Relaxed structures from a DFT study of W at the Σ5 (001) twist grain boundary in fcc Rh

They can include metastable forms and reference structures, such as a clean host or a free molecule. Learned potentials proposed many of the starting structures, and made any amorphous part.

A periodic cell (Rh149W), relaxed in r2SCAN with the first 20 atoms held:
150
Lattice="6.0093 6.0093 0 -6.0093 6.0093 0 -1.7949 2.9904 29.013" pbc="T T T"
Rh 1.199 3.612 0.053
Rh 1.199 9.621 0.053
Rh -1.803 6.61 1.849
Rh 4.206 6.611 1.849
Rh 0.623 1.818 2.097
Rh -0.586 4.186 2.097
Rh -4.228 5.393 2.096
Rh 1.781 5.392 2.096
Rh 0.623 7.827 2.097
Rh -3.02 9.035 2.098
Rh 2.989 9.035 2.098
Rh -0.586 10.195 2.097
Rh -1.814 4.178 28.816
Rh -4.18 5.386 28.814
Rh -3.021 7.82 28.818
Rh 2.988 7.82 28.818
Rh -5.389 9.029 28.817
Rh 0.62 9.029 28.817
Rh -1.814 10.187 28.816
Rh -4.18 11.394 28.814
Rh -1.203 2.396 3.916
Rh -2.401 4.825 3.915
Rh 3.608 4.827 3.917
Rh -0.013 6.015 3.916
Rh -3.595 7.208 3.917
Rh 2.414 7.21 3.916
Rh -1.207 8.403 3.914
Rh -0.014 12.024 3.911
Rh 1.202 3.611 3.954
Rh 1.199 9.617 3.955
Rh 0.598 1.802 5.824
Rh -0.611 4.216 5.831
Rh -4.206 5.422 5.829
Rh 1.805 5.422 5.836
Rh -1.805 6.617 5.832
Rh 4.205 6.617 5.827
Rh 0.598 7.811 5.832
Rh -2.998 9.019 5.826
Rh 3.01 9.018 5.825
Rh -0.61 10.224 5.825
Rh -1.206 2.399 7.712
Rh 1.192 3.618 7.734
Rh -2.411 4.815 7.732
Rh -0.002 6.018 7.725
Rh -3.619 7.236 7.715
Rh 2.406 7.225 7.733
Rh -1.196 8.419 7.731
Rh 1.203 9.64 7.721
Rh -2.398 10.813 7.717
Rh -0.003 12.028 7.728
Rh -0.596 4.24 9.636
Rh -4.208 5.42 9.627
Rh 1.784 5.431 9.64
Rh -1.791 6.608 9.639
Rh 4.199 6.623 9.626
Rh -5.398 7.827 9.627
Rh 0.597 7.808 9.642
Rh -3.015 9.03 9.631
Rh 2.993 9.028 9.633
Rh -0.608 10.238 9.629
Rh -1.185 2.432 11.505
Rh 1.195 3.662 11.548
Rh -2.394 4.831 11.537
Rh -3.607 7.196 11.539
Rh 2.372 7.209 11.55
Rh -1.204 8.409 11.5
Rh 1.187 9.638 11.547
Rh -2.428 10.853 11.54
Rh 0.007 12.035 11.54
W 0.016 6.04 11.606
Rh -0.631 4.207 13.36
Rh -1.814 6.657 13.359
Rh 4.23 6.655 13.365
Rh -5.416 7.848 13.366
Rh 0.575 7.871 13.38
Rh -2.993 9.016 13.351
Rh 3.026 9.009 13.356
Rh -0.642 10.23 13.36
Rh -4.209 5.404 13.606
Rh 1.796 5.429 13.57
Rh -1.196 2.363 15.435
Rh -1.198 8.39 15.414
Rh -4.773 7.167 15.65
Rh 0.029 4.796 15.664
Rh -2.4 5.945 15.662
Rh 1.234 7.166 15.658
Rh -3.62 9.605 15.656
Rh 2.386 9.599 15.657
Rh 0.027 10.813 15.659
Rh -2.404 11.973 15.658
Rh -1.788 4.162 17.477
Rh -4.197 5.38 17.512
Rh 1.815 5.378 17.513
Rh -0.593 6.597 17.472
Rh -2.981 7.787 17.471
Rh 3.026 7.789 17.477
Rh -5.409 8.982 17.475
Rh 0.596 8.985 17.475
Rh -1.792 10.175 17.473
Rh -0.593 12.604 17.478
Rh -1.192 2.38 19.391
Rh 0.001 4.783 19.388
Rh -2.387 5.989 19.386
Rh -4.802 7.193 19.389
Rh 1.209 7.195 19.389
Rh -1.191 8.388 19.39
Rh -3.593 9.582 19.389
Rh 2.415 9.584 19.389
Rh 0 10.792 19.387
Rh -2.387 11.998 19.39
Rh -1.8 4.187 21.286
Rh -4.199 5.389 21.288
Rh 1.811 5.389 21.288
Rh -0.587 6.591 21.29
Rh -2.997 7.786 21.286
Rh 3.013 7.786 21.286
Rh -5.401 8.999 21.286
Rh 0.608 8.998 21.287
Rh -1.799 10.195 21.286
Rh -0.587 12.6 21.291
Rh 0.012 4.791 23.188
Rh -2.396 5.987 23.188
Rh -4.801 7.2 23.188
Rh 1.209 7.2 23.189
Rh -7.21 8.396 23.184
Rh -1.201 8.396 23.184
Rh -3.599 9.597 23.185
Rh 2.411 9.597 23.186
Rh 0.013 10.799 23.189
Rh -2.395 11.996 23.188
Rh -1.788 4.194 25.086
Rh -4.203 5.403 25.086
Rh -0.596 6.596 25.084
Rh -2.996 7.792 25.084
Rh 3.013 7.791 25.084
Rh -5.411 8.998 25.086
Rh 0.599 8.997 25.086
Rh -1.788 10.204 25.086
Rh -4.203 11.412 25.085
Rh -0.596 12.606 25.084
Rh 0.002 4.811 26.999
Rh -2.386 6.003 26.998
Rh -4.816 7.197 26.999
Rh 1.194 7.197 26.999
Rh -7.203 8.389 27
Rh -1.193 8.389 27
Rh -3.601 9.605 26.96
Rh 2.409 9.604 26.961
Rh 0.002 10.82 26.999
Rh -2.386 12.013 26.998

A periodic cell (Rh149W), relaxed in r2SCAN with the first 20 atoms held:
150
Lattice="6.0093 6.0093 0 -6.0093 6.0093 0 -1.7949 2.9904 29.013" pbc="T T T"
Rh 1.199 3.612 0.053
Rh 1.199 9.621 0.053
Rh -1.803 6.61 1.849
Rh 4.206 6.611 1.849
Rh 0.623 1.818 2.097
Rh -0.586 4.186 2.097
Rh -4.228 5.393 2.096
Rh 1.781 5.392 2.096
Rh 0.623 7.827 2.097
Rh -3.02 9.035 2.098
Rh 2.989 9.035 2.098
Rh -0.586 10.195 2.097
Rh -1.814 4.178 28.816
Rh -4.18 5.386 28.814
Rh -3.021 7.82 28.818
Rh 2.988 7.82 28.818
Rh -5.389 9.029 28.817
Rh 0.62 9.029 28.817
Rh -1.814 10.187 28.816
Rh -4.18 11.394 28.814
Rh -1.206 2.391 3.909
Rh -2.398 4.823 3.917
Rh 3.607 4.822 3.915
Rh -0.013 6.013 3.915
Rh -3.595 7.206 3.915
Rh 2.412 7.21 3.918
Rh -1.207 8.4 3.912
Rh -0.017 12.021 3.917
Rh 1.204 3.603 3.955
Rh 1.202 9.616 3.953
Rh 0.6 1.797 5.825
Rh -0.61 4.211 5.824
Rh -4.205 5.417 5.83
Rh 1.804 5.417 5.831
Rh -1.804 6.611 5.831
Rh 4.207 6.609 5.825
Rh 0.598 7.805 5.83
Rh -2.998 9.013 5.83
Rh 3.011 9.012 5.824
Rh -0.609 10.218 5.829
Rh -1.197 2.405 7.725
Rh 1.18 3.616 7.719
Rh -2.42 4.79 7.715
Rh -0.004 6.014 7.731
Rh -3.597 7.221 7.731
Rh 2.423 7.211 7.716
Rh -1.197 8.415 7.719
Rh 1.191 9.614 7.733
Rh -2.408 10.81 7.73
Rh 0.008 12.033 7.716
Rh -0.595 4.221 9.625
Rh -4.208 5.411 9.625
Rh 1.801 5.412 9.625
Rh -1.798 6.624 9.643
Rh 4.197 6.601 9.619
Rh -5.398 7.807 9.625
Rh 0.587 7.822 9.648
Rh -2.994 9.01 9.648
Rh 2.991 9.024 9.625
Rh -0.61 10.206 9.648
Rh -1.205 2.406 11.491
Rh 1.21 3.599 11.536
Rh -2.394 4.821 11.534
Rh 0.013 6.035 11.549
Rh -3.585 7.197 11.548
Rh 2.392 7.222 11.534
Rh -2.418 10.8 11.548
Rh -0.012 12.013 11.534
W -1.204 8.416 11.563
Rh 1.178 9.633 11.55
Rh -0.604 4.181 13.353
Rh -1.779 6.595 13.366
Rh 4.205 6.642 13.354
Rh -5.439 7.818 13.353
Rh 0.618 7.844 13.366
Rh -3.024 8.989 13.363
Rh 3.033 9.015 13.351
Rh -0.63 10.238 13.366
Rh -4.207 5.41 13.607
Rh 1.802 5.41 13.607
Rh -1.2 2.396 15.417
Rh -1.2 8.405 15.407
Rh -4.777 7.189 15.647
Rh 2.377 9.619 15.65
Rh 0.014 4.826 15.653
Rh -2.422 5.989 15.681
Rh 1.216 7.18 15.677
Rh -3.617 9.628 15.679
Rh 0.024 10.819 15.683
Rh -2.412 11.982 15.651
Rh -1.801 4.18 17.472
Rh -4.204 5.4 17.517
Rh 1.806 5.4 17.517
Rh -0.606 6.614 17.482
Rh -2.991 7.812 17.483
Rh 3.024 7.805 17.472
Rh -5.422 9.004 17.473
Rh 0.592 8.996 17.484
Rh -1.794 10.194 17.482
Rh -0.599 12.628 17.472
Rh -1.198 2.395 19.392
Rh -0.008 4.797 19.391
Rh -2.395 6.002 19.391
Rh -4.808 7.211 19.392
Rh 1.205 7.208 19.393
Rh -1.198 8.404 19.397
Rh -3.603 9.6 19.391
Rh 2.409 9.597 19.391
Rh -0.005 10.809 19.391
Rh -2.392 12.013 19.391
Rh -1.806 4.198 21.288
Rh -4.204 5.401 21.292
Rh 1.806 5.401 21.291
Rh -0.592 6.602 21.293
Rh -3.002 7.797 21.288
Rh 3.008 7.798 21.288
Rh -5.407 9.011 21.288
Rh 0.603 9.012 21.288
Rh -1.806 10.209 21.289
Rh -0.592 12.612 21.293
Rh 0.009 4.799 23.19
Rh -2.399 5.996 23.19
Rh -4.805 7.209 23.19
Rh 1.204 7.21 23.19
Rh -7.214 8.405 23.186
Rh -1.205 8.405 23.185
Rh -3.603 9.606 23.188
Rh 2.406 9.606 23.187
Rh 0.008 10.809 23.19
Rh -2.4 12.005 23.191
Rh -1.79 4.2 25.087
Rh -4.206 5.408 25.087
Rh -0.599 6.603 25.085
Rh -2.999 7.797 25.086
Rh 3.01 7.798 25.086
Rh -5.413 9.003 25.087
Rh 0.596 9.004 25.088
Rh -1.791 10.209 25.087
Rh -4.206 11.418 25.087
Rh -0.599 12.612 25.085
Rh 0 4.814 27
Rh -2.388 6.006 26.999
Rh -4.817 7.2 26.999
Rh 1.192 7.199 26.999
Rh -7.204 8.392 27.001
Rh -1.195 8.392 27.001
Rh -3.602 9.607 26.961
Rh 2.407 9.607 26.962
Rh 0 10.823 27
Rh -2.388 12.015 26.998

A periodic cell (Rh149W), relaxed in r2SCAN with the first 20 atoms held:
150
Lattice="6.0093 6.0093 0 -6.0093 6.0093 0 -1.7949 2.9904 29.013" pbc="T T T"
Rh 1.199 3.612 0.053
Rh 1.199 9.621 0.053
Rh -1.803 6.61 1.849
Rh 4.206 6.611 1.849
Rh 0.623 1.818 2.097
Rh -0.586 4.186 2.097
Rh -4.228 5.393 2.096
Rh 1.781 5.392 2.096
Rh 0.623 7.827 2.097
Rh -3.02 9.035 2.098
Rh 2.989 9.035 2.098
Rh -0.586 10.195 2.097
Rh -1.814 4.178 28.816
Rh -4.18 5.386 28.814
Rh -3.021 7.82 28.818
Rh 2.988 7.82 28.818
Rh -5.389 9.029 28.817
Rh 0.62 9.029 28.817
Rh -1.814 10.187 28.816
Rh -4.18 11.394 28.814
Rh -1.206 2.391 3.911
Rh -2.4 4.822 3.914
Rh 3.609 4.822 3.915
Rh -0.012 6.012 3.915
Rh -3.594 7.206 3.914
Rh 2.414 7.206 3.914
Rh -1.206 8.401 3.913
Rh -0.013 12.021 3.915
Rh 1.203 3.606 3.952
Rh 1.203 9.616 3.952
Rh 0.6 1.794 5.824
Rh -0.608 4.209 5.824
Rh -4.204 5.416 5.829
Rh 1.805 5.416 5.829
Rh -1.802 6.609 5.826
Rh 4.206 6.61 5.825
Rh 0.6 7.805 5.825
Rh -2.998 9.011 5.825
Rh 3.013 9.013 5.824
Rh -0.609 10.218 5.825
Rh -1.196 2.404 7.719
Rh 1.195 3.604 7.729
Rh -2.409 4.801 7.726
Rh 0.001 6.009 7.724
Rh -3.6 7.217 7.725
Rh 2.411 7.219 7.727
Rh -1.195 8.413 7.721
Rh 1.196 9.616 7.727
Rh -2.411 10.813 7.723
Rh -0.002 12.02 7.727
Rh -0.6 4.215 9.627
Rh -4.207 5.41 9.626
Rh 1.802 5.41 9.625
Rh -1.807 6.6 9.618
Rh 4.204 6.603 9.622
Rh -5.401 7.811 9.627
Rh 0.611 7.809 9.623
Rh -3.015 9.019 9.623
Rh 2.997 9.017 9.627
Rh -0.599 10.227 9.623
Rh -1.203 2.404 11.503
Rh 1.195 3.622 11.533
Rh -2.417 4.803 11.531
Rh 0.014 6.011 11.539
Rh -3.607 7.197 11.539
Rh 2.411 7.195 11.53
Rh -1.203 8.413 11.478
Rh 1.203 9.63 11.542
Rh -2.415 10.82 11.539
Rh 0.015 12.027 11.531
Rh -0.62 4.194 13.358
Rh 4.224 6.626 13.358
Rh -1.772 6.653 13.357
Rh -5.423 7.833 13.358
Rh 0.56 7.845 13.357
Rh -2.964 8.984 13.355
Rh 3.02 8.996 13.356
Rh -0.633 10.175 13.358
Rh -4.206 5.408 13.611
Rh 1.803 5.408 13.611
Rh -1.197 2.396 15.412
W -1.196 8.405 15.48
Rh -4.766 7.209 15.646
Rh 2.372 9.6 15.649
Rh -0.002 4.835 15.652
Rh -2.41 6.005 15.656
Rh 1.202 7.192 15.654
Rh -3.598 9.619 15.656
Rh 0.017 10.803 15.658
Rh -2.391 11.974 15.65
Rh -1.801 4.186 17.474
Rh -4.202 5.4 17.511
Rh 1.808 5.4 17.51
Rh -0.605 6.631 17.465
Rh -2.971 7.813 17.467
Rh 3.021 7.801 17.473
Rh -5.413 9.007 17.474
Rh 0.578 8.997 17.468
Rh -1.789 10.178 17.466
Rh -0.593 12.623 17.473
Rh -1.196 2.395 19.39
Rh 0.005 4.782 19.4
Rh -2.389 6.002 19.388
Rh -4.82 7.201 19.402
Rh 1.205 7.211 19.39
Rh -1.196 8.405 19.402
Rh -3.599 9.597 19.388
Rh 2.427 9.607 19.401
Rh -0.005 10.809 19.389
Rh -2.4 12.029 19.4
Rh -1.799 4.2 21.292
Rh -4.202 5.401 21.291
Rh 1.808 5.401 21.29
Rh -0.588 6.602 21.289
Rh -2.999 7.796 21.284
Rh 3.009 7.803 21.291
Rh -5.403 9.006 21.291
Rh 0.605 9.013 21.284
Rh -1.805 10.208 21.284
Rh -0.595 12.611 21.296
Rh 0.008 4.8 23.188
Rh -2.399 5.996 23.19
Rh -4.803 7.211 23.189
Rh 1.205 7.209 23.19
Rh -7.213 8.405 23.191
Rh -1.203 8.405 23.184
Rh -3.601 9.607 23.187
Rh 2.408 9.605 23.186
Rh 0.011 10.808 23.19
Rh -2.396 12.005 23.189
Rh -1.79 4.2 25.089
Rh -4.204 5.408 25.088
Rh -0.598 6.603 25.084
Rh -2.998 7.798 25.084
Rh 3.011 7.796 25.087
Rh -5.412 9.005 25.088
Rh 0.597 9.003 25.086
Rh -1.789 10.21 25.086
Rh -4.204 11.418 25.088
Rh -0.597 12.612 25.086
Rh 0 4.814 27.001
Rh -2.387 6.007 26.998
Rh -4.816 7.2 27
Rh 1.193 7.199 26.999
Rh -7.203 8.392 27.002
Rh -1.194 8.392 26.999
Rh -3.601 9.607 26.961
Rh 2.408 9.606 26.962
Rh 0.002 10.823 27
Rh -2.386 12.015 26.999

A periodic cell (Rh149W), relaxed in r2SCAN with the first 20 atoms held:
150
Lattice="6.0093 6.0093 0 -6.0093 6.0093 0 -1.7949 2.9904 29.013" pbc="T T T"
Rh 1.199 3.612 0.053
Rh 1.199 9.621 0.053
Rh -1.803 6.61 1.849
Rh 4.206 6.611 1.849
Rh 0.623 1.818 2.097
Rh -0.586 4.186 2.097
Rh -4.228 5.393 2.096
Rh 1.781 5.392 2.096
Rh 0.623 7.827 2.097
Rh -3.02 9.035 2.098
Rh 2.989 9.035 2.098
Rh -0.586 10.195 2.097
Rh -1.814 4.178 28.816
Rh -4.18 5.386 28.814
Rh -3.021 7.82 28.818
Rh 2.988 7.82 28.818
Rh -5.389 9.029 28.817
Rh 0.62 9.029 28.817
Rh -1.814 10.187 28.816
Rh -4.18 11.394 28.814
Rh -1.204 2.392 3.914
Rh -2.4 4.821 3.918
Rh 3.611 4.823 3.916
Rh -0.01 6.013 3.916
Rh -3.592 7.208 3.911
Rh 2.417 7.207 3.916
Rh -1.203 8.398 3.915
Rh -0.011 12.025 3.917
Rh 1.208 3.609 3.955
Rh 1.206 9.616 3.954
Rh 0.604 1.798 5.826
Rh -0.604 4.21 5.827
Rh -4.2 5.419 5.828
Rh 1.81 5.418 5.837
Rh -1.798 6.612 5.826
Rh 4.211 6.612 5.832
Rh 0.605 7.807 5.831
Rh -2.992 9.015 5.825
Rh 3.017 9.014 5.831
Rh -0.604 10.221 5.826
Rh -1.192 2.405 7.732
Rh 1.195 3.594 7.721
Rh -2.395 4.823 7.715
Rh 0.01 6.014 7.733
Rh -3.593 7.221 7.729
Rh 2.415 7.22 7.726
Rh -1.203 8.426 7.713
Rh 1.205 9.617 7.736
Rh -2.405 10.817 7.732
Rh 0.022 12.013 7.718
Rh -0.59 4.218 9.631
Rh -4.201 5.412 9.628
Rh 1.82 5.428 9.642
Rh -1.793 6.602 9.623
Rh 4.198 6.616 9.638
Rh -5.39 7.82 9.63
Rh 0.631 7.809 9.637
Rh -2.996 9.024 9.633
Rh 2.997 9.003 9.645
Rh -0.593 10.23 9.633
Rh -1.211 2.405 11.502
Rh 1.232 3.634 11.545
Rh -2.42 4.811 11.54
Rh 0.051 6.02 11.547
Rh -3.596 7.205 11.54
Rh -1.18 8.397 11.505
Rh 1.219 9.61 11.541
Rh 0.018 12.037 11.546
W 2.428 7.194 11.606
Rh -2.406 10.851 11.551
Rh -0.604 4.2 13.355
Rh -1.776 6.622 13.365
Rh 4.258 6.637 13.38
Rh 0.595 7.845 13.361
Rh -5.401 7.857 13.362
Rh -2.964 8.991 13.364
Rh 3.047 9.024 13.359
Rh -0.61 10.199 13.36
Rh -4.212 5.413 13.607
Rh 1.819 5.417 13.572
Rh -1.215 2.397 15.414
Rh -1.234 8.405 15.439
Rh 0.002 4.817 15.661
Rh -2.434 5.971 15.654
Rh -4.799 7.181 15.656
Rh 1.203 7.179 15.659
Rh -3.641 9.614 15.659
Rh 2.349 9.61 15.663
Rh -0.005 10.828 15.661
Rh -2.437 11.984 15.663
Rh -1.817 4.179 17.472
Rh -4.223 5.395 17.513
Rh 1.784 5.394 17.515
Rh -0.62 6.609 17.475
Rh -3.009 7.802 17.48
Rh 3.003 7.802 17.474
Rh -5.435 8.998 17.477
Rh 0.57 8.994 17.481
Rh -1.816 10.191 17.478
Rh -0.617 12.622 17.475
Rh -1.213 2.391 19.391
Rh -0.023 4.793 19.39
Rh -2.409 6.001 19.389
Rh -4.821 7.206 19.391
Rh 1.189 7.205 19.392
Rh -1.212 8.401 19.393
Rh -3.615 9.595 19.391
Rh 2.395 9.595 19.388
Rh -0.02 10.804 19.39
Rh -2.407 12.009 19.389
Rh -1.816 4.196 21.287
Rh -4.215 5.398 21.29
Rh 1.794 5.398 21.29
Rh -0.604 6.599 21.292
Rh -3.013 7.795 21.288
Rh 2.996 7.795 21.287
Rh -5.418 9.007 21.287
Rh 0.592 9.009 21.287
Rh -1.817 10.205 21.287
Rh -0.604 12.608 21.293
Rh 0 4.797 23.189
Rh -2.408 5.994 23.189
Rh -4.814 7.207 23.19
Rh 1.196 7.208 23.189
Rh -7.223 8.402 23.185
Rh -1.214 8.402 23.185
Rh -3.611 9.604 23.186
Rh 2.398 9.605 23.186
Rh 0 10.806 23.189
Rh -2.409 12.003 23.19
Rh -1.796 4.198 25.086
Rh -4.211 5.407 25.087
Rh -0.604 6.601 25.085
Rh -3.005 7.795 25.085
Rh 3.004 7.796 25.085
Rh -5.418 9.002 25.087
Rh 0.59 9.002 25.087
Rh -1.797 10.208 25.087
Rh -4.211 11.417 25.086
Rh -0.605 12.61 25.084
Rh -0.002 4.813 26.999
Rh -2.39 6.005 26.998
Rh -4.82 7.199 26.999
Rh 1.189 7.199 27
Rh -7.207 8.391 27
Rh -1.197 8.391 27
Rh -3.604 9.606 26.961
Rh 2.405 9.606 26.961
Rh -0.002 10.822 27
Rh -2.39 12.015 26.998

A periodic cell (Rh149W), relaxed in r2SCAN with the first 20 atoms held:
150
Lattice="6.0093 6.0093 0 -6.0093 6.0093 0 -1.7949 2.9904 29.013" pbc="T T T"
Rh 1.199 3.612 0.053
Rh 1.199 9.621 0.053
Rh -1.803 6.61 1.849
Rh 4.206 6.611 1.849
Rh 0.623 1.818 2.097
Rh -0.586 4.186 2.097
Rh -4.228 5.393 2.096
Rh 1.781 5.392 2.096
Rh 0.623 7.827 2.097
Rh -3.02 9.035 2.098
Rh 2.989 9.035 2.098
Rh -0.586 10.195 2.097
Rh -1.814 4.178 28.816
Rh -4.18 5.386 28.814
Rh -3.021 7.82 28.818
Rh 2.988 7.82 28.818
Rh -5.389 9.029 28.817
Rh 0.62 9.029 28.817
Rh -1.814 10.187 28.816
Rh -4.18 11.394 28.814
Rh -1.208 2.387 3.915
Rh -2.4 4.819 3.912
Rh 3.61 4.819 3.916
Rh -0.01 6.007 3.917
Rh -3.591 7.204 3.916
Rh 2.415 7.203 3.915
Rh -1.205 8.398 3.913
Rh -0.012 12.019 3.916
Rh 1.204 3.604 3.954
Rh 1.203 9.616 3.955
Rh 0.602 1.79 5.825
Rh -0.607 4.203 5.825
Rh -4.203 5.411 5.83
Rh 1.806 5.411 5.836
Rh -1.801 6.605 5.826
Rh 4.209 6.603 5.832
Rh 0.6 7.799 5.827
Rh -2.996 9.007 5.83
Rh 3.013 9.006 5.823
Rh -0.607 10.211 5.831
Rh -1.185 2.41 7.712
Rh 1.199 3.6 7.735
Rh -2.408 4.794 7.727
Rh -0.013 6.009 7.718
Rh -3.607 7.195 7.718
Rh 2.413 7.206 7.732
Rh -1.196 8.408 7.731
Rh 1.215 9.598 7.718
Rh -2.409 10.805 7.725
Rh 0 12.007 7.732
Rh -0.595 4.197 9.631
Rh -4.207 5.402 9.627
Rh 1.82 5.389 9.641
Rh -1.798 6.591 9.623
Rh 4.2 6.581 9.631
Rh -5.398 7.802 9.632
Rh 0.611 7.8 9.63
Rh -3.003 9.021 9.642
Rh 2.993 9.003 9.627
Rh -0.616 10.222 9.644
Rh -1.222 2.379 11.505
Rh -2.41 4.797 11.539
Rh 0.025 5.98 11.541
Rh -3.591 7.19 11.544
Rh 2.41 7.157 11.546
Rh -1.203 8.419 11.5
Rh 1.203 9.633 11.542
Rh -0.009 12.002 11.538
Rh 1.233 3.61 11.552
W -2.419 10.792 11.604
Rh -0.627 4.167 13.365
Rh -1.764 6.601 13.359
Rh 4.234 6.616 13.36
Rh -5.43 7.822 13.359
Rh 0.59 7.815 13.353
Rh -2.978 8.959 13.377
Rh 3.013 8.983 13.362
Rh -0.593 10.174 13.359
Rh -4.203 5.414 13.606
Rh 1.808 5.39 13.572
Rh -1.198 2.427 15.436
Rh -1.196 8.419 15.412
Rh 0.013 4.834 15.66
Rh -2.418 5.994 15.657
Rh -4.78 7.208 15.653
Rh 1.227 7.202 15.652
Rh -3.628 9.643 15.661
Rh 2.379 9.641 15.652
Rh 0.009 10.861 15.665
Rh -2.42 12.011 15.662
Rh -1.8 4.203 17.478
Rh -4.205 5.418 17.512
Rh 1.802 5.42 17.513
Rh -0.601 6.632 17.473
Rh -2.988 7.823 17.474
Rh 3.017 7.826 17.474
Rh -5.417 9.019 17.479
Rh 0.589 9.02 17.472
Rh -1.8 10.21 17.473
Rh -0.605 12.645 17.477
Rh -1.199 2.409 19.391
Rh -0.007 4.812 19.39
Rh -2.393 6.018 19.387
Rh -4.807 7.224 19.39
Rh 1.201 7.226 19.39
Rh -1.199 8.419 19.39
Rh -3.602 9.612 19.387
Rh 2.409 9.614 19.388
Rh -0.007 10.82 19.387
Rh -2.395 12.027 19.388
Rh -1.806 4.21 21.286
Rh -4.204 5.412 21.288
Rh 1.806 5.413 21.288
Rh -0.593 6.614 21.291
Rh -3.002 7.81 21.287
Rh 3.008 7.809 21.286
Rh -5.407 9.022 21.286
Rh 0.602 9.022 21.286
Rh -1.805 10.219 21.286
Rh -0.593 12.622 21.291
Rh 0.008 4.808 23.188
Rh -2.4 6.005 23.189
Rh -4.805 7.218 23.189
Rh 1.204 7.218 23.188
Rh -7.215 8.414 23.184
Rh -1.205 8.414 23.184
Rh -3.603 9.616 23.186
Rh 2.406 9.615 23.185
Rh 0.009 10.817 23.188
Rh -2.399 12.014 23.188
Rh -1.791 4.206 25.086
Rh -4.205 5.415 25.086
Rh -0.599 6.609 25.084
Rh -2.999 7.804 25.084
Rh 3.01 7.803 25.084
Rh -5.413 9.01 25.086
Rh 0.596 9.01 25.086
Rh -1.79 10.216 25.086
Rh -4.205 11.424 25.086
Rh -0.599 12.619 25.084
Rh 0.001 4.817 26.999
Rh -2.387 6.009 26.998
Rh -4.817 7.203 26.998
Rh 1.193 7.203 26.999
Rh -7.204 8.396 27
Rh -1.194 8.396 26.999
Rh -3.601 9.61 26.961
Rh 2.408 9.611 26.961
Rh 0.001 10.826 27
Rh -2.387 12.019 26.998
